Relaxed structures from a DFT study of Te on Si's site at the stacking fault (4,1) on (0001) in SiC (P63mc); 4H polytype

They can include metastable forms, forms that only their symmetry keeps from distorting, and reference structures, such as a clean host or a free molecule. Many lattices were held, and may come from another functional. Learned potentials proposed many of the starting structures, and made any amorphous part.

A periodic cell with the fault and a point defect at one site (108 C, 107 Si and 1 Te atoms), relaxed in r2SCAN:
216
Lattice="9.2277 -5.3276 0 0 10.6552 0 0 0 22.6585" pbc="T T T"
Si 7.688 -2.665 0.01
Si 3.075 -0.003 0.01
Si 6.152 -0.002 0.009
Si 9.226 -0.001 0.01
Si 1.536 2.663 0.01
Si 4.614 2.663 0.01
Si 7.69 2.663 0.01
Si 3.075 5.327 0.009
Si 6.152 5.327 0.01
Si 9.227 5.326 0.01
Si 1.537 7.989 0.01
Si 4.613 7.989 0.01
C 7.69 -2.665 1.897
C 0 -0.001 1.897
C 3.076 -0.001 1.897
C 6.152 -0.001 1.897
C 1.538 2.663 1.897
C 4.614 2.663 1.897
C 7.69 2.663 1.898
C 0 5.326 1.897
C 3.076 5.327 1.897
C 6.152 5.327 1.898
C 1.538 7.99 1.897
C 4.614 7.99 1.897
Si 6.152 -3.553 2.524
Si 1.538 -0.889 2.524
Si 4.614 -0.889 2.525
Si 7.69 -0.889 2.524
Si 0 1.775 2.524
Si 3.076 1.775 2.524
Si 6.152 1.775 2.524
Si 1.538 4.439 2.524
Si 4.614 4.439 2.524
Si 7.691 4.439 2.525
Si 0.001 7.102 2.525
Si 3.076 7.102 2.524
C 6.154 -3.552 4.406
C 1.54 -0.888 4.406
C 4.616 -0.888 4.406
C 7.692 -0.888 4.406
C 0.002 1.775 4.406
C 3.078 1.775 4.406
C 6.154 1.775 4.406
C 1.54 4.439 4.406
C 4.615 4.439 4.406
C 7.692 4.44 4.407
C 0.002 7.103 4.406
C 3.078 7.103 4.406
Si 7.692 -4.439 5.041
Si 3.078 -1.776 5.039
Si 6.154 -1.776 5.041
Si 1.54 0.888 5.04
Si 4.616 0.888 5.041
Si 7.692 0.888 5.04
Si 0.002 3.551 5.039
Si 3.078 3.551 5.04
Si 6.154 3.551 5.039
Si 1.54 6.216 5.041
Si 4.616 6.216 5.04
Si 0.002 8.879 5.041
C 7.693 -4.439 6.929
C 3.079 -1.774 6.927
C 6.156 -1.775 6.929
C 1.542 0.889 6.929
C 4.618 0.889 6.929
C 7.694 0.888 6.928
C 0.005 3.552 6.927
C 3.08 3.552 6.929
C 6.154 3.552 6.927
C 1.542 6.217 6.929
C 4.618 6.217 6.928
C 0.004 8.88 6.929
Si 6.155 -3.551 7.557
Si 1.542 -0.886 7.555
Si 4.618 -0.887 7.554
Si 7.696 -0.888 7.553
Si 0.005 1.776 7.555
Si 3.079 1.776 7.556
Si 6.157 1.776 7.554
Si 1.542 4.44 7.554
Si 4.618 4.442 7.554
Si 7.691 4.439 7.553
Si 0.003 7.104 7.557
Si 3.081 7.107 7.553
C 6.156 -3.55 9.441
C 1.541 -0.885 9.44
C 4.619 -0.886 9.438
C 7.7 -0.889 9.436
C 0.005 1.775 9.44
C 3.08 1.777 9.442
C 6.157 1.775 9.438
C 1.543 4.442 9.438
C 4.617 4.443 9.438
C 7.689 4.438 9.435
C 0.004 7.104 9.441
C 3.081 7.111 9.436
Si 4.619 -2.659 10.063
Si 7.694 -2.664 10.066
Si 3.082 -0.001 10.059
Si 6.162 -0.005 10.053
Si 1.541 2.668 10.059
Si 4.62 2.666 10.059
Si 7.693 2.665 10.064
Si 0.008 5.328 10.064
Si 3.078 5.337 10.053
Si 6.156 5.328 10.063
Si 9.221 5.323 10.054
Si 1.541 7.994 10.066
C 6.172 -0.009 11.938
C 3.079 5.348 11.938
C 9.211 5.317 11.939
C 4.618 -2.658 11.954
C 7.695 -2.666 11.953
C 3.079 -0.001 11.96
C 1.539 2.666 11.96
C 4.621 2.667 11.956
C 7.69 2.661 11.953
C 0.008 5.327 11.954
C 6.15 5.328 11.953
C 1.54 7.996 11.953
Si 1.514 0.873 12.518
Si 4.641 0.88 12.512
Si 3.084 3.577 12.512
Si 6.161 -1.782 12.566
Si 9.223 -1.775 12.571
Si 7.7 0.886 12.571
Si 9.226 3.543 12.567
Si 6.157 3.554 12.571
Si 1.538 6.226 12.566
Si 4.618 6.224 12.571
Si 7.682 6.217 12.567
Si 3.075 8.874 12.571
C 1.356 0.782 14.423
C 4.784 0.805 14.42
C 3.09 3.739 14.42
C 3.076 -1.769 14.472
C 6.17 -1.788 14.462
C 7.714 0.878 14.464
C 0.007 3.547 14.472
C 9.208 3.53 14.464
C 6.152 3.551 14.471
C 1.538 6.236 14.462
C 4.619 6.24 14.464
C 7.662 6.207 14.464
Te 3.06 1.765 15.009
Si 9.151 -3.547 15.106
Si 4.641 -0.949 15.109
Si 7.692 -0.888 15.094
Si 6.227 1.786 15.104
Si 7.69 4.439 15.098
Si 1.5 4.493 15.108
Si 4.661 4.498 15.104
Si 0 7.098 15.09
Si 3.078 7.104 15.094
Si 6.148 7.105 15.09
Si 1.505 9.697 15.106
C 9.218 -3.554 16.998
C 4.612 -0.893 16.998
C 7.687 -0.891 16.995
C 6.152 1.774 16.996
C 9.225 1.772 16.993
C 1.533 4.439 16.997
C 4.613 4.439 16.996
C 7.686 4.437 16.997
C 3.072 7.101 16.995
C 6.147 7.102 16.993
C 1.531 9.759 16.998
C 3.068 1.771 17.105
Si 6.155 -1.783 17.63
Si 9.22 -1.776 17.632
Si 7.694 0.882 17.629
Si 9.217 3.542 17.631
Si 6.152 3.551 17.633
Si 1.534 6.221 17.63
Si 4.611 6.221 17.629
Si 7.677 6.21 17.631
Si 3.072 8.872 17.632
Si 1.493 0.861 17.657
Si 4.648 0.863 17.657
Si 3.072 3.593 17.656
C 6.15 -1.779 19.522
C 9.226 -1.778 19.523
C 1.53 0.883 19.533
C 4.616 0.884 19.532
C 7.689 0.885 19.521
C 6.149 3.549 19.523
C 9.224 3.548 19.523
C 3.074 3.554 19.532
C 1.536 6.215 19.522
C 4.612 6.215 19.521
C 7.686 6.213 19.523
C 3.074 8.878 19.523
Si 9.219 -3.552 20.155
Si 4.614 -0.896 20.155
Si 7.688 -0.89 20.15
Si 3.074 1.773 20.155
Si 6.156 1.776 20.155
Si 9.225 1.774 20.151
Si 1.531 4.442 20.155
Si 4.617 4.442 20.155
Si 7.688 4.438 20.152
Si 3.074 7.101 20.151
Si 6.149 7.101 20.151
Si 1.534 9.758 20.155
C 9.226 -3.553 22.035
C 4.613 -0.89 22.035
C 7.689 -0.889 22.033
C 3.075 1.774 22.033
C 6.152 1.775 22.035
C 1.537 4.439 22.035
C 4.614 4.439 22.035
C 7.689 4.438 22.034
C -0.001 7.102 22.033
C 3.075 7.102 22.033
C 6.151 7.102 22.033
C 1.537 9.765 22.035

A periodic cell with the fault and a point defect at one site (108 C, 107 Si and 1 Te atoms), relaxed in r2SCAN:
216
Lattice="9.2277 -5.3276 0 0 10.6552 0 0 0 22.6585" pbc="T T T"
Si 7.688 -2.665 0.004
Si 3.074 -0.002 0.004
Si 6.15 -0.001 0.006
Si 9.226 -0.002 0.005
Si 1.537 2.662 0.004
Si 4.613 2.662 0.004
Si 7.688 2.662 0.004
Si 3.075 5.325 0.006
Si 6.15 5.326 0.004
Si 9.226 5.326 0.004
Si 1.537 7.989 0.004
Si 4.612 7.99 0.005
C 4.615 -2.664 1.894
C 7.69 -2.664 1.894
C 0.001 0 1.895
C 3.077 0 1.895
C 6.153 0.001 1.896
C 1.539 2.663 1.895
C 4.615 2.664 1.895
C 7.69 2.664 1.894
C 0.001 5.327 1.894
C 3.078 5.327 1.896
C 6.153 5.327 1.894
C 1.539 7.991 1.894
Si 6.153 -3.552 2.515
Si 1.539 -0.888 2.516
Si 4.615 -0.888 2.517
Si 7.691 -0.887 2.516
Si 0.001 1.776 2.516
Si 3.077 1.776 2.516
Si 6.153 1.776 2.517
Si 1.54 4.44 2.517
Si 4.616 4.44 2.517
Si 7.69 4.439 2.516
Si 0 7.103 2.515
Si 3.078 7.103 2.516
C 6.155 -3.552 4.398
C 1.541 -0.887 4.401
C 4.619 -0.887 4.401
C 7.694 -0.886 4.399
C 0.003 1.777 4.401
C 3.079 1.777 4.4
C 6.156 1.778 4.402
C 1.542 4.442 4.401
C 4.618 4.441 4.402
C 7.692 4.441 4.401
C 0.002 7.106 4.398
C 3.08 7.106 4.399
Si 7.692 -4.439 5.029
Si 3.08 -1.775 5.029
Si 6.16 -1.777 5.026
Si 1.542 0.89 5.028
Si 4.618 0.891 5.03
Si 7.694 0.889 5.031
Si 0.004 3.554 5.029
Si 3.081 3.554 5.029
Si 6.156 3.554 5.034
Si 1.541 6.222 5.026
Si 4.618 6.217 5.031
Si 0.002 8.88 5.029
C 7.694 -4.439 6.919
C 3.085 -1.771 6.919
C 6.168 -1.779 6.912
C 1.543 0.891 6.919
C 4.621 0.892 6.92
C 7.696 0.89 6.923
C 0.009 3.557 6.919
C 3.083 3.556 6.92
C 6.158 3.555 6.926
C 1.544 6.231 6.912
C 4.62 6.219 6.923
C 0.003 8.882 6.919
Si 6.16 -3.551 7.546
Si 1.541 -0.887 7.536
Si 4.637 -0.89 7.526
Si 7.7 -0.886 7.546
Si 0.003 1.777 7.536
Si 3.082 1.779 7.54
Si 6.159 1.778 7.549
Si 4.62 4.444 7.549
Si 7.696 4.443 7.548
Si 1.548 4.46 7.526
Si 0.005 7.109 7.546
Si 3.083 7.11 7.546
C 6.163 -3.552 9.434
C 1.543 -0.889 9.422
C 4.654 -0.895 9.399
C 7.704 -0.885 9.434
C 0.001 1.78 9.422
C 3.076 1.776 9.436
C 6.16 1.779 9.436
C 4.621 4.445 9.436
C 7.7 4.445 9.438
C 1.552 4.478 9.399
C 0.005 7.114 9.434
C 3.086 7.114 9.434
Si 0.014 0.008 10.049
Si 3.109 -0.037 9.984
Si 1.523 2.71 9.984
Si 4.628 -2.663 10.059
Si 7.697 -2.658 10.062
Si 6.169 0.004 10.059
Si 4.624 2.669 10.059
Si 7.695 2.671 10.066
Si 0.008 5.34 10.059
Si 3.088 5.34 10.059
Si 6.161 5.328 10.066
Si 1.547 7.995 10.062
C 3.247 -0.181 11.822
C 1.467 2.902 11.821
C 4.617 2.665 11.939
C 9.214 5.319 11.949
C 7.684 -2.661 11.953
C 6.175 0.002 11.953
C 9.218 0.042 11.953
C 7.691 2.675 11.956
C 3.089 5.346 11.953
C 6.163 5.323 11.956
C 1.537 7.985 11.953
C 4.645 7.962 11.953
Si 7.684 -4.429 12.593
Si 6.152 -1.776 12.584
Si 9.168 -1.712 12.569
Si 4.637 0.892 12.584
Si 7.691 0.908 12.582
Si 3.091 3.569 12.584
Si 6.155 3.553 12.576
Si 1.538 6.216 12.584
Si 4.632 6.206 12.582
Si 3.101 8.795 12.569
Si 0.006 8.868 12.593
Te 1.806 1.042 12.685
C 6.143 -1.782 14.474
C 9.217 -1.785 14.468
C 4.607 0.868 14.479
C 7.68 0.883 14.472
C 6.139 3.544 14.472
C 9.215 3.539 14.481
C 3.056 3.555 14.479
C 1.529 6.21 14.474
C 4.605 6.209 14.472
C 7.672 6.21 14.48
C 3.063 8.874 14.468
C 1.461 0.843 14.736
Si 4.608 -0.898 15.111
Si 7.675 -0.889 15.107
Si 3.084 1.78 15.124
Si 6.143 1.766 15.108
Si 9.215 1.763 15.105
Si 1.527 4.439 15.111
Si 4.601 4.436 15.108
Si 7.679 4.433 15.111
Si 3.068 7.091 15.107
Si 6.135 7.098 15.105
Si 9.161 -3.545 15.17
Si 1.511 9.705 15.17
C 9.202 -3.542 17.042
C 4.603 -0.895 17.005
C 7.679 -0.89 17.001
C 3.076 1.775 17.02
C 6.144 1.772 17.001
C 9.218 1.768 17
C 1.527 4.433 17.005
C 4.607 4.434 17.001
C 7.684 4.436 17.005
C 3.069 7.095 17
C 6.141 7.099 17
C 1.534 9.739 17.042
Si 6.143 -1.781 17.631
Si 9.215 -1.77 17.649
Si 1.53 0.883 17.636
Si 4.608 0.883 17.637
Si 7.68 0.884 17.63
Si 3.069 3.548 17.637
Si 6.144 3.547 17.632
Si 9.215 3.538 17.646
Si 1.53 6.21 17.631
Si 4.606 6.209 17.63
Si 7.672 6.211 17.646
Si 3.075 8.864 17.649
C 6.148 -1.78 19.524
C 9.222 -1.774 19.535
C 1.532 0.884 19.528
C 4.611 0.882 19.528
C 7.684 0.885 19.523
C 6.146 3.548 19.524
C 9.219 3.546 19.532
C 3.07 3.551 19.528
C 1.533 6.214 19.524
C 4.609 6.212 19.523
C 7.681 6.21 19.532
C 3.076 8.873 19.535
Si 9.222 -3.554 20.15
Si 3.072 1.773 20.148
Si 6.147 1.772 20.148
Si 9.222 1.771 20.15
Si 4.609 4.437 20.148
Si 6.145 7.1 20.15
Si 1.533 9.763 20.15
Si 4.612 -0.892 20.152
Si 7.684 -0.889 20.151
Si 1.534 4.439 20.152
Si 7.682 4.435 20.153
Si 3.072 7.098 20.151
C 9.225 -3.553 22.034
C 4.613 -0.889 22.035
C 7.687 -0.889 22.035
C 3.074 1.774 22.033
C 6.15 1.774 22.033
C 9.226 1.773 22.034
C 1.537 4.439 22.035
C 4.612 4.438 22.033
C 7.687 4.438 22.035
C 3.074 7.1 22.035
C 6.149 7.102 22.034
C 1.536 9.765 22.034

A periodic cell with the fault and a point defect at one site (108 C, 107 Si and 1 Te atoms), relaxed in r2SCAN:
216
Lattice="9.2277 -5.3276 0 0 10.6552 0 0 0 22.6585" pbc="T T T"
Si 4.613 -2.662 0.008
Si 7.689 -2.661 0.007
Si 0 0.002 0.007
Si 3.076 0.002 0.007
Si 6.151 0.003 0.007
Si 1.538 2.667 0.007
Si 4.615 2.667 0.007
Si 7.691 2.666 0.008
Si 0 5.33 0.007
Si 3.076 5.33 0.007
Si 6.152 5.33 0.007
Si 1.538 7.993 0.006
C 7.689 -2.664 1.897
C 0 0 1.897
C 3.076 0 1.897
C 6.152 -0.001 1.897
C 1.538 2.664 1.897
C 4.614 2.664 1.897
C 7.691 2.663 1.898
C 0 5.328 1.897
C 3.076 5.328 1.897
C 6.152 5.327 1.897
C 1.538 7.991 1.897
C 4.613 7.991 1.898
Si 1.538 -0.889 2.518
Si 4.614 -0.889 2.519
Si 7.69 -0.888 2.518
Si 0 1.775 2.519
Si 3.076 1.775 2.519
Si 6.152 1.774 2.518
Si 1.538 4.44 2.519
Si 4.614 4.44 2.518
Si 7.69 4.439 2.519
Si 0 7.102 2.52
Si 3.076 7.102 2.52
Si 6.152 7.102 2.518
C 4.615 -0.893 4.404
C 7.691 -0.89 4.401
C 0 1.773 4.403
C 3.076 1.773 4.403
C 6.152 1.771 4.401
C 1.538 4.438 4.403
C 4.612 4.438 4.401
C 7.689 4.435 4.404
C 0 7.099 4.405
C 3.076 7.099 4.405
C 6.152 7.099 4.401
C 1.538 9.764 4.403
Si 6.157 -1.782 5.028
Si 1.538 0.884 5.031
Si 4.615 0.884 5.031
Si 7.69 0.884 5.034
Si 0.001 3.55 5.031
Si 3.076 3.55 5.031
Si 6.147 3.546 5.028
Si 1.538 6.212 5.036
Si 4.614 6.212 5.034
Si 7.689 6.211 5.031
Si 0.001 8.874 5.032
Si 3.076 8.874 5.032
C 6.163 -1.788 6.915
C 1.538 0.883 6.922
C 4.614 0.878 6.922
C 7.689 0.882 6.926
C 0.001 3.548 6.922
C 3.075 3.549 6.922
C 6.141 3.54 6.915
C 1.538 6.21 6.929
C 4.615 6.209 6.926
C 7.69 6.206 6.922
C 0 8.872 6.923
C 3.076 8.872 6.923
Si 4.627 -0.906 7.529
Si 7.693 -0.895 7.549
Si 0 1.774 7.538
Si 3.076 1.774 7.538
Si 6.149 1.767 7.548
Si 4.611 4.433 7.549
Si 7.677 4.422 7.529
Si 6.154 7.094 7.548
Si 1.538 9.761 7.542
Si 9.226 1.769 7.552
Si 1.538 4.433 7.551
Si 3.078 7.097 7.552
C 9.225 -3.554 9.425
C 1.538 -0.888 9.438
C 4.64 -0.918 9.402
C 7.696 -0.897 9.437
C 3.079 1.773 9.425
C 6.148 1.763 9.437
C 9.227 1.768 9.438
C 1.538 4.429 9.44
C 4.608 4.431 9.437
C 7.664 4.41 9.401
C 3.077 7.096 9.439
C 6.156 7.09 9.437
Si 3.123 -0.009 9.986
Si 9.18 5.318 9.986
Si 7.689 -2.672 10.065
Si 6.158 -0.013 10.062
Si 1.538 2.649 10.052
Si 7.685 2.648 10.062
Si 4.615 2.656 10.065
Si 0.004 5.32 10.069
Si 3.072 5.32 10.069
Si 6.146 5.315 10.062
Si 1.538 7.98 10.062
Si 4.619 7.976 10.062
C 3.317 -0.057 11.824
C 8.986 5.271 11.824
C 1.538 7.988 11.942
C 7.685 -2.659 11.956
C 6.192 -0.012 11.956
C 7.68 2.643 11.956
C 1.538 2.681 11.951
C 4.619 2.668 11.956
C 0.009 5.321 11.959
C 3.067 5.321 11.959
C 6.111 5.316 11.956
C 4.624 7.971 11.956
Si 6.152 -1.776 12.587
Si 9.216 -1.776 12.596
Si 4.698 0.909 12.572
Si 7.706 0.877 12.585
Si 9.221 3.531 12.587
Si 3.087 3.552 12.595
Si 6.152 3.551 12.587
Si 1.538 6.213 12.579
Si 4.597 6.205 12.585
Si 7.606 6.237 12.572
Si 3.083 8.858 12.587
Te 1.538 0.576 12.69
C 7.692 -4.425 14.471
C 3.09 -1.76 14.482
C 6.152 -1.764 14.477
C 9.223 -1.757 14.484
C 4.611 0.902 14.472
C 7.691 0.899 14.475
C 3.081 3.571 14.483
C 6.152 3.563 14.477
C 9.214 3.568 14.482
C 1.538 6.231 14.475
C 4.613 6.227 14.475
C 1.538 0.979 14.74
Si 6.145 -3.538 15.109
Si 4.619 -0.877 15.114
Si 7.685 -0.87 15.108
Si 6.159 1.79 15.109
Si 9.224 1.789 15.111
Si 1.538 4.453 15.114
Si 4.619 4.458 15.108
Si 7.685 4.451 15.114
Si 3.08 7.117 15.111
Si 1.538 9.759 15.126
Si 9.188 -3.496 15.173
Si 3.116 1.831 15.173
C 6.149 -3.54 17.003
C 9.206 -3.533 17.045
C 1.538 -0.887 17.023
C 4.614 -0.874 17.008
C 7.688 -0.875 17.003
C 3.098 1.795 17.045
C 6.155 1.787 17.003
C 1.538 4.448 17.008
C 4.616 4.453 17.003
C 7.69 4.454 17.008
C 0.001 7.113 17.004
C 3.075 7.113 17.004
Si 3.077 -1.768 17.64
Si 6.151 -1.765 17.634
Si 9.223 -1.758 17.649
Si 1.538 0.898 17.639
Si 7.691 0.899 17.633
Si 3.081 3.57 17.649
Si 6.153 3.563 17.634
Si 1.538 6.226 17.635
Si 4.613 6.227 17.633
Si -0.001 8.888 17.64
Si 7.678 -4.431 17.652
Si 4.626 0.897 17.652
C 7.685 -4.435 19.538
C 3.079 -1.77 19.531
C 6.153 -1.77 19.527
C 1.538 0.896 19.531
C 4.619 0.892 19.538
C 7.69 0.895 19.526
C 0 3.564 19.535
C 3.076 3.564 19.535
C 6.151 3.558 19.527
C 9.225 3.558 19.531
C 1.538 6.224 19.527
C 4.614 6.223 19.526
Si 6.15 -3.545 20.154
Si 9.227 -3.545 20.152
Si 1.538 -0.882 20.151
Si 4.616 -0.884 20.155
Si 7.689 -0.88 20.153
Si 3.077 1.783 20.152
Si 6.154 1.782 20.154
Si 1.538 4.45 20.155
Si 4.615 4.448 20.153
Si 7.688 4.444 20.155
Si 0 7.11 20.151
Si 3.076 7.11 20.151
C 6.15 -3.548 22.037
C 1.538 -0.885 22.036
C 4.614 -0.886 22.038
C 7.689 -0.884 22.036
C 0 1.779 22.037
C 3.076 1.779 22.037
C 6.153 1.779 22.037
C 1.538 4.444 22.038
C 4.615 4.443 22.036
C 7.69 4.442 22.038
C 0 7.106 22.036
C 3.076 7.106 22.036

A periodic cell with the fault and a point defect at one site (108 C, 107 Si and 1 Te atoms), relaxed in r2SCAN:
216
Lattice="9.2277 -5.3276 0 0 10.6552 0 0 0 22.6585" pbc="T T T"
Si 7.686 -2.666 0.003
Si 3.073 -0.003 0.003
Si 6.149 -0.002 0.003
Si 9.224 -0.003 0.003
Si 1.535 2.661 0.003
Si 4.611 2.661 0.003
Si 7.687 2.661 0.003
Si 3.073 5.325 0.003
Si 6.148 5.325 0.003
Si 9.224 5.325 0.003
Si 1.535 7.988 0.003
Si 4.611 7.989 0.003
C 7.688 -2.666 1.894
C 3.075 -0.002 1.894
C 6.151 -0.002 1.893
C 9.226 -0.002 1.893
C 1.537 2.662 1.894
C 4.613 2.662 1.894
C 7.688 2.662 1.893
C 3.075 5.326 1.893
C 6.15 5.326 1.893
C 9.226 5.326 1.894
C 1.537 7.99 1.894
C 4.613 7.99 1.893
Si 9.227 -3.553 2.517
Si 4.613 -0.89 2.517
Si 7.689 -0.889 2.517
Si 3.075 1.774 2.517
Si 6.151 1.774 2.517
Si 9.226 1.774 2.517
Si 1.537 4.438 2.517
Si 4.613 4.438 2.517
Si 7.688 4.438 2.517
Si 3.075 7.102 2.517
Si 6.151 7.101 2.517
Si 1.537 9.766 2.517
C 6.153 -3.553 4.402
C 1.539 -0.889 4.402
C 4.615 -0.889 4.402
C 7.691 -0.888 4.401
C 0.001 1.775 4.402
C 3.077 1.775 4.402
C 6.153 1.775 4.401
C 1.539 4.44 4.402
C 4.614 4.44 4.401
C 7.69 4.439 4.402
C 0 7.103 4.402
C 3.077 7.103 4.401
Si 7.691 -4.44 5.033
Si 3.077 -1.777 5.032
Si 6.155 -1.777 5.032
Si 1.539 0.887 5.033
Si 4.616 0.887 5.032
Si 7.691 0.887 5.034
Si 0.001 3.552 5.032
Si 3.077 3.552 5.032
Si 6.151 3.55 5.032
Si 1.539 6.218 5.032
Si 4.615 6.215 5.034
Si 0.001 8.879 5.033
C 7.692 -4.441 6.925
C 3.08 -1.774 6.924
C 6.16 -1.778 6.921
C 1.541 0.889 6.926
C 4.618 0.887 6.922
C 7.693 0.888 6.926
C 0.004 3.553 6.924
C 3.078 3.554 6.923
C 6.15 3.55 6.921
C 1.541 6.222 6.921
C 4.617 6.217 6.926
C 0.001 8.881 6.925
Si 1.541 -0.889 7.544
Si 4.624 -0.892 7.539
Si 0.001 1.778 7.544
Si 3.082 1.778 7.541
Si 1.541 4.449 7.539
Si 7.685 4.436 7.541
Si 6.155 -3.552 7.551
Si 7.694 -0.888 7.551
Si 6.154 1.775 7.55
Si 4.615 4.441 7.55
Si 0.002 7.105 7.551
Si 3.079 7.106 7.55
C 6.157 -3.553 9.437
C 1.541 -0.887 9.441
C 4.633 -0.896 9.422
C 7.697 -0.888 9.437
C 0.002 1.778 9.441
C 3.083 1.779 9.435
C 6.153 1.774 9.436
C 4.613 4.441 9.436
C 7.675 4.43 9.426
C 1.541 4.46 9.422
C 0.002 7.108 9.437
C 3.08 7.109 9.437
Si 3.103 -0.009 10.001
Si 1.544 2.69 10.001
Si 9.205 5.314 10.005
Si 4.621 -2.669 10.059
Si 7.687 -2.661 10.063
Si 6.162 0 10.061
Si 4.622 2.668 10.061
Si 7.687 2.656 10.062
Si 0 5.335 10.059
Si 3.081 5.336 10.061
Si 6.144 5.328 10.062
Si 1.539 7.987 10.063
C 4.63 -2.673 11.949
C 3.226 -0.071 11.9
C 1.551 2.828 11.9
C 9.069 5.237 11.909
C 0.001 5.346 11.949
C 7.694 -2.666 11.955
C 6.173 -0.008 11.95
C 7.673 2.646 11.951
C 4.616 2.665 11.953
C 6.128 5.322 11.951
C 3.08 5.35 11.95
C 1.538 7.996 11.955
Si 6.152 -1.775 12.582
Si 9.186 -1.728 12.591
Te 1.528 0.881 12.554
Si 4.684 0.904 12.589
Si 7.69 0.884 12.579
Si 9.201 3.482 12.594
Si 3.125 3.604 12.59
Si 6.152 3.552 12.583
Si 1.539 6.215 12.582
Si 4.61 6.217 12.579
Si 7.616 6.227 12.594
Si 3.097 8.819 12.591
C 6.146 -1.779 14.472
C 9.223 -1.778 14.473
C 4.61 0.884 14.472
C 7.685 0.884 14.47
C 6.146 3.549 14.472
C 9.218 3.545 14.476
C 3.071 3.551 14.472
C 1.533 6.213 14.472
C 4.608 6.214 14.47
C 7.679 6.211 14.476
C 3.072 8.877 14.473
C 1.526 0.882 14.617
Si 9.175 -3.531 15.138
Si 4.611 -0.893 15.104
Si 7.678 -0.887 15.103
Si 3.112 1.797 15.137
Si 6.153 1.775 15.103
Si 9.219 1.763 15.106
Si 1.532 4.441 15.104
Si 4.614 4.442 15.103
Si 7.678 4.433 15.105
Si 3.071 7.093 15.103
Si 6.136 7.103 15.106
Si 1.53 9.712 15.138
C 9.211 -3.554 17.014
C 4.604 -0.893 16.998
C 7.68 -0.893 16.997
C 3.071 1.773 17.012
C 6.143 1.771 16.997
C 9.218 1.769 16.999
C 1.529 4.434 16.998
C 4.605 4.435 16.997
C 7.681 4.435 16.999
C 3.067 7.097 16.997
C 6.141 7.099 16.999
C 1.528 9.754 17.014
Si 6.143 -1.781 17.629
Si 9.217 -1.774 17.635
Si 1.527 0.882 17.635
Si 4.611 0.88 17.634
Si 7.68 0.882 17.629
Si 6.142 3.546 17.628
Si 9.213 3.541 17.636
Si 3.068 3.553 17.634
Si 1.529 6.21 17.629
Si 4.604 6.21 17.629
Si 7.673 6.208 17.636
Si 3.072 8.869 17.635
C 6.146 -1.78 19.521
C 9.221 -1.778 19.523
C 1.531 0.884 19.522
C 4.608 0.883 19.523
C 7.683 0.884 19.521
C 3.069 3.549 19.523
C 6.145 3.547 19.52
C 9.219 3.547 19.524
C 1.531 6.212 19.521
C 4.607 6.211 19.521
C 7.682 6.211 19.524
C 3.071 8.874 19.524
Si 9.22 -3.555 20.147
Si 4.609 -0.892 20.148
Si 7.683 -0.891 20.146
Si 3.07 1.772 20.147
Si 6.146 1.772 20.146
Si 9.221 1.771 20.147
Si 1.532 4.437 20.148
Si 4.608 4.436 20.146
Si 7.682 4.435 20.148
Si 3.07 7.099 20.147
Si 6.144 7.1 20.147
Si 1.532 9.762 20.147
C 9.224 -3.554 22.031
C 4.611 -0.891 22.031
C 7.686 -0.891 22.031
C 3.073 1.773 22.03
C 6.149 1.773 22.03
C 9.224 1.773 22.031
C 1.535 4.437 22.031
C 4.611 4.437 22.03
C 7.686 4.437 22.032
C 3.072 7.101 22.031
C 6.148 7.101 22.031
C 1.535 9.764 22.031
